Relaxed structures: Pnma LaCrO3(100) on Fd-3m Si(110)

1 cell of LaCrO3(100) on 2 of Si(110), with [001] along [001]; the film is strained by −0.8% and −1.5% in the plane and +1.0% along its normal. The learned potential PET-MAD placed the film on the substrate, for up to three pairs of terminations. DFT then relaxed up to 6 Å on each side of the interface, with the rest of the substrate held and the rest of the film rigid, and the same atoms of each slab alone.

The interface (14 Cr, 4 H, 14 La, 42 O and 48 Si atoms), relaxed in r2SCAN+rVV10:
122
Lattice="0 5.431 0 -7.6806 0 0 0 0 56" pbc="T T F"
H -7.673 2.223 6.691
H -3.832 2.223 6.691
H -5.749 4.58 6.691
H -1.909 4.58 6.691
Si -5.753 0.02 7.907
Si -1.913 0.02 7.907
Si -7.672 1.355 7.908
Si -3.832 1.355 7.908
Si -7.675 2.723 9.807
Si -3.835 2.723 9.807
Si -5.754 4.077 9.806
Si -1.914 4.077 9.806
Si -5.758 0.004 11.721
Si -1.918 0.004 11.721
Si -7.677 1.359 11.72
Si -3.836 1.359 11.72
Si -3.84 2.716 13.634
Si 0 2.716 13.634
Si -5.76 4.073 13.634
Si -1.92 4.073 13.634
Si -5.76 0 15.554
Si -1.92 0 15.554
Si -3.84 1.358 15.554
Si 0 1.358 15.554
Si -3.84 2.716 17.474
Si 0 2.716 17.474
Si -5.76 4.073 17.474
Si -1.92 4.073 17.474
Si -5.76 0 19.395
Si -1.92 0 19.395
Si -3.84 1.358 19.395
Si 0 1.358 19.395
Si -3.84 2.716 21.315
Si 0 2.716 21.315
Si -5.76 4.073 21.315
Si -1.92 4.073 21.315
Si -5.76 0 23.235
Si -1.92 0 23.235
Si -3.84 1.358 23.235
Si 0 1.358 23.235
Si -3.846 2.721 25.17
Si -0.005 2.739 25.152
Si -5.758 4.093 25.172
Si -1.933 4.091 25.172
Si -5.774 0.055 27.083
Si -1.934 0.054 27.082
Si -3.854 1.421 27.139
Si -0.014 1.404 27.079
Si -5.829 4.073 28.959
Si -1.876 4.074 28.959
Si -0.019 2.601 29.091
Si -3.859 2.718 29.128
O -5.878 4.979 30.431
O -1.783 4.979 30.429
La -3.823 0.608 31.565
La -7.665 0.697 31.749
Cr -5.753 3.438 31.687
Cr -1.88 3.438 31.688
O -3.819 3.707 31.862
O -7.659 3.179 31.951
O -5.518 1.842 32.766
O -2.124 1.842 32.765
O -5.912 4.623 33.201
O -1.731 4.623 33.201
O -7.663 1.025 34.329
La -3.822 3.429 34.296
Cr -5.742 0.727 34.389
Cr -1.903 0.727 34.391
O -3.823 0.434 34.459
La -7.663 3.466 34.505
O -5.516 2.248 35.605
O -2.133 2.248 35.604
O -5.983 4.968 35.928
O -1.66 4.968 35.928
La -3.828 0.772 37.023
O -7.67 3.101 37.098
Cr -5.743 3.454 37.148
Cr -1.902 3.453 37.148
O -3.816 3.801 37.195
La -7.658 0.703 37.273
O -5.48 1.966 38.388
O -2.17 1.956 38.39
O -6.013 4.672 38.666
O -1.64 4.682 38.666
La -3.817 3.417 39.785
Cr -5.742 0.738 39.909
Cr -1.903 0.738 39.91
O -7.656 1.086 39.861
O -3.83 0.386 39.954
La -7.669 3.49 40.035
O -5.471 2.231 41.154
O -2.166 2.222 41.153
O -6.005 4.939 41.428
O -1.632 4.947 41.427
La -3.828 0.772 42.547
O -7.67 3.101 42.622
Cr -5.743 3.454 42.672
Cr -1.902 3.453 42.672
O -3.816 3.801 42.719
La -7.658 0.703 42.797
O -5.48 1.966 43.912
O -2.17 1.956 43.914
O -6.016 4.691 44.201
O -1.624 4.686 44.206
La -3.821 3.442 45.263
O -3.824 0.407 45.461
Cr -5.733 0.74 45.465
Cr -1.913 0.739 45.462
O -7.662 1.065 45.483
La -7.663 3.545 45.635
O -5.494 2.305 46.58
O -2.145 2.304 46.581
O -5.939 4.958 47.067
O -1.706 4.957 47.068
La -3.823 0.788 48.134
Cr -5.675 3.313 48.186
Cr -1.969 3.313 48.187
O -7.663 3.364 48.249
La -7.664 0.854 48.364
O -3.823 3.842 48.417
O -5.673 1.72 49.22
O -1.974 1.722 49.223

The strained slab of Pnma LaCrO3(100) alone (14 Cr, 14 La and 42 O atoms), relaxed in r2SCAN+rVV10:
70
Lattice="0 5.431 0 -7.6806 0 0 0 0 32" pbc="T T F"
O -5.823 5.336 6.746
O -1.837 5.334 6.745
La -3.83 0.762 7.62
O -7.67 3.298 7.595
Cr -5.795 3.724 7.749
Cr -1.865 3.724 7.749
La -7.671 0.828 7.829
O -3.83 3.744 7.757
O -5.563 2.043 8.899
O -2.096 2.044 8.898
O -5.987 4.678 9.343
O -1.674 4.679 9.342
La -3.83 3.473 10.312
O -3.83 0.503 10.437
Cr -5.753 0.831 10.464
Cr -1.907 0.83 10.466
O -7.67 1.133 10.459
La -7.672 3.528 10.638
O -5.489 2.324 11.704
O -2.173 2.324 11.703
O -5.985 5.058 12.013
O -1.67 5.058 12.013
La -3.835 0.859 13.105
O -7.677 3.187 13.181
Cr -5.75 3.54 13.23
Cr -1.909 3.539 13.231
O -3.822 3.888 13.277
La -7.665 0.789 13.355
O -2.176 2.043 14.472
O -5.486 2.052 14.471
O -6.02 4.758 14.749
O -1.646 4.769 14.749
O -7.663 1.172 15.944
La -3.824 3.503 15.868
O -3.837 0.472 16.037
Cr -5.749 0.824 15.992
Cr -1.91 0.824 15.992
La -7.675 3.576 16.118
O -5.477 2.318 17.237
O -2.172 2.309 17.236
O -6.012 5.025 17.511
O -1.639 5.033 17.509
La -3.835 0.859 18.63
O -7.677 3.187 18.705
Cr -5.75 3.54 18.755
Cr -1.909 3.539 18.755
O -3.822 3.888 18.802
La -7.665 0.789 18.88
O -2.176 2.043 19.997
O -5.486 2.052 19.995
O -6.022 4.778 20.284
O -1.63 4.773 20.289
La -3.828 3.529 21.346
O -3.831 0.493 21.544
Cr -5.739 0.827 21.548
Cr -1.92 0.825 21.545
O -7.669 1.151 21.566
La -7.67 3.631 21.718
O -5.501 2.391 22.662
O -2.151 2.39 22.664
O -5.946 5.045 23.149
O -1.713 5.043 23.151
La -3.83 0.874 24.217
Cr -5.682 3.399 24.269
Cr -1.976 3.399 24.27
O -7.669 3.45 24.332
La -7.671 0.94 24.447
O -3.83 3.928 24.5
O -5.68 1.807 25.302
O -1.981 1.809 25.306

The interface (14 Cr, 4 H, 14 La, 42 O and 48 Si atoms), relaxed in r2SCAN+rVV10:
122
Lattice="0 5.431 0 -7.6806 0 0 0 0 56" pbc="T T F"
H -7.673 2.223 6.732
H -3.832 2.223 6.732
H -5.749 4.58 6.732
H -1.909 4.58 6.732
Si -5.753 0.02 7.948
Si -1.913 0.02 7.948
Si -7.672 1.355 7.949
Si -3.832 1.355 7.949
Si -7.675 2.723 9.848
Si -3.835 2.723 9.848
Si -5.754 4.077 9.847
Si -1.914 4.077 9.847
Si -5.758 0.004 11.762
Si -1.918 0.004 11.762
Si -7.677 1.359 11.761
Si -3.836 1.359 11.761
Si -3.84 2.716 13.675
Si 0 2.716 13.675
Si -5.76 4.073 13.675
Si -1.92 4.073 13.675
Si -5.76 0 15.595
Si -1.92 0 15.595
Si -3.84 1.358 15.595
Si 0 1.358 15.595
Si -3.84 2.716 17.516
Si 0 2.716 17.516
Si -5.76 4.073 17.516
Si -1.92 4.073 17.516
Si -5.76 0 19.436
Si -1.92 0 19.436
Si -3.84 1.358 19.436
Si 0 1.358 19.436
Si -3.84 2.716 21.356
Si 0 2.716 21.356
Si -5.76 4.073 21.356
Si -1.92 4.073 21.356
Si -5.76 0 23.276
Si -1.92 0 23.276
Si -3.84 1.358 23.276
Si 0 1.358 23.276
Si -3.835 2.7 25.216
Si -0.001 2.728 25.185
Si -5.75 4.071 25.204
Si -1.926 4.067 25.186
Si -5.767 0.024 27.106
Si -3.835 1.345 27.149
Si -0.017 1.345 27.08
Si -1.916 5.413 27.108
Si -7.548 2.736 28.955
Si -2.002 4 28.989
Si -5.753 4.17 29.047
Si -3.883 2.645 29.109
O -6.983 1.822 30.306
O -2.435 4.941 30.358
La -4.888 0.687 31.514
Cr -6.714 3.4 31.559
Cr -2.878 3.422 31.595
La -0.973 0.739 31.766
O -0.958 3.156 31.824
O -4.783 3.747 31.808
O -3.127 1.827 32.712
O -6.888 4.845 32.885
O -6.438 2.062 32.951
O -2.663 4.598 33.166
La -4.771 3.42 34.248
Cr -6.692 0.739 34.339
Cr -2.865 0.709 34.337
O -0.94 1.039 34.282
O -4.779 0.407 34.402
La -0.907 3.466 34.416
O -3.079 2.246 35.539
O -6.442 2.159 35.639
O -6.943 4.865 35.779
O -2.591 4.961 35.878
La -4.763 0.752 36.965
O -0.924 3.081 37.04
Cr -6.678 3.434 37.09
Cr -2.837 3.433 37.09
O -4.75 3.781 37.137
La -0.912 0.683 37.215
O -6.415 1.946 38.33
O -3.105 1.936 38.332
O -6.948 4.652 38.608
O -2.574 4.662 38.609
La -4.752 3.397 39.727
O -0.911 1.066 39.803
O -4.765 0.366 39.896
Cr -6.677 0.718 39.851
Cr -2.838 0.718 39.852
La -0.923 3.47 39.977
O -6.405 2.212 41.096
O -3.101 2.203 41.095
O -6.94 4.919 41.37
O -2.567 4.927 41.369
La -4.763 0.752 42.489
O -0.924 3.081 42.564
Cr -6.678 3.434 42.614
Cr -2.837 3.433 42.614
La -0.912 0.683 42.739
O -4.75 3.781 42.661
O -6.415 1.946 43.855
O -3.105 1.936 43.856
O -6.939 4.713 44.024
O -2.577 4.644 44.169
La -4.802 3.404 45.313
O -4.723 0.387 45.44
Cr -6.644 0.707 45.375
Cr -2.833 0.715 45.378
O -0.9 1.009 45.372
La -0.915 3.457 45.464
O -2.989 2.281 46.483
O -6.846 4.669 46.57
O -6.462 2.013 46.866
O -2.604 4.913 47.079
La -4.689 0.724 48.115
Cr -2.812 3.234 48.123
La -0.825 0.792 48.167
O -0.804 3.246 48.242
O -4.722 3.601 48.224
Cr -6.627 3.719 48.167
O -2.845 1.661 49.15
O -6.658 5.328 49.193

The strained slab of Pnma LaCrO3(100) alone (14 Cr, 14 La and 42 O atoms), relaxed in r2SCAN+rVV10:
70
Lattice="0 5.431 0 -7.6806 0 0 0 0 32" pbc="T T F"
O -6.52 1.989 6.724
O -2.672 0.174 6.765
La -4.669 1.052 7.724
Cr -6.566 3.606 7.728
O -0.812 3.646 7.657
O -4.645 3.951 7.687
La -0.823 1.123 7.757
Cr -2.706 3.992 7.762
O -2.877 2.269 8.878
O -6.709 5.273 8.93
O -6.39 2.64 9.302
O -2.52 4.905 9.387
O -0.766 1.378 10.447
La -4.598 3.794 10.424
O -4.605 0.802 10.465
Cr -6.535 1.095 10.468
Cr -2.674 1.095 10.472
La -0.721 3.807 10.543
O -2.907 2.612 11.684
O -6.244 2.437 11.855
O -6.734 5.155 11.855
O -2.433 5.339 12.036
La -4.575 1.104 13.109
O -0.737 3.432 13.184
Cr -6.49 3.785 13.234
Cr -2.649 3.784 13.234
O -4.563 4.133 13.281
La -0.725 1.034 13.359
O -6.227 2.297 14.474
O -2.917 2.288 14.476
O -6.76 5.003 14.752
O -2.387 5.013 14.752
O -0.723 1.417 15.947
La -4.565 3.748 15.871
O -4.577 0.717 16.04
Cr -6.489 1.069 15.995
Cr -2.651 1.069 15.996
La -0.735 3.821 16.121
O -6.218 2.563 17.24
O -2.913 2.554 17.239
O -6.753 5.27 17.514
O -2.379 5.278 17.513
La -4.575 1.104 18.633
O -0.737 3.432 18.708
Cr -6.49 3.785 18.758
Cr -2.649 3.784 18.758
O -4.563 4.133 18.805
La -0.725 1.034 18.883
O -6.227 2.297 19.998
O -2.917 2.288 20
O -6.752 5.064 20.168
O -2.389 4.995 20.313
Cr -6.456 1.058 21.518
Cr -2.646 1.066 21.522
O -0.713 1.36 21.516
La -4.614 3.755 21.457
O -4.535 0.738 21.584
La -0.727 3.808 21.608
O -2.801 2.632 22.627
O -6.658 5.021 22.714
O -6.275 2.364 23.01
O -2.416 5.265 23.223
La -4.502 1.075 24.259
La -0.638 1.144 24.31
Cr -2.625 3.586 24.267
Cr -6.44 4.071 24.311
O -0.617 3.598 24.386
O -4.535 3.952 24.368
O -6.47 0.248 25.337
O -2.658 2.012 25.294
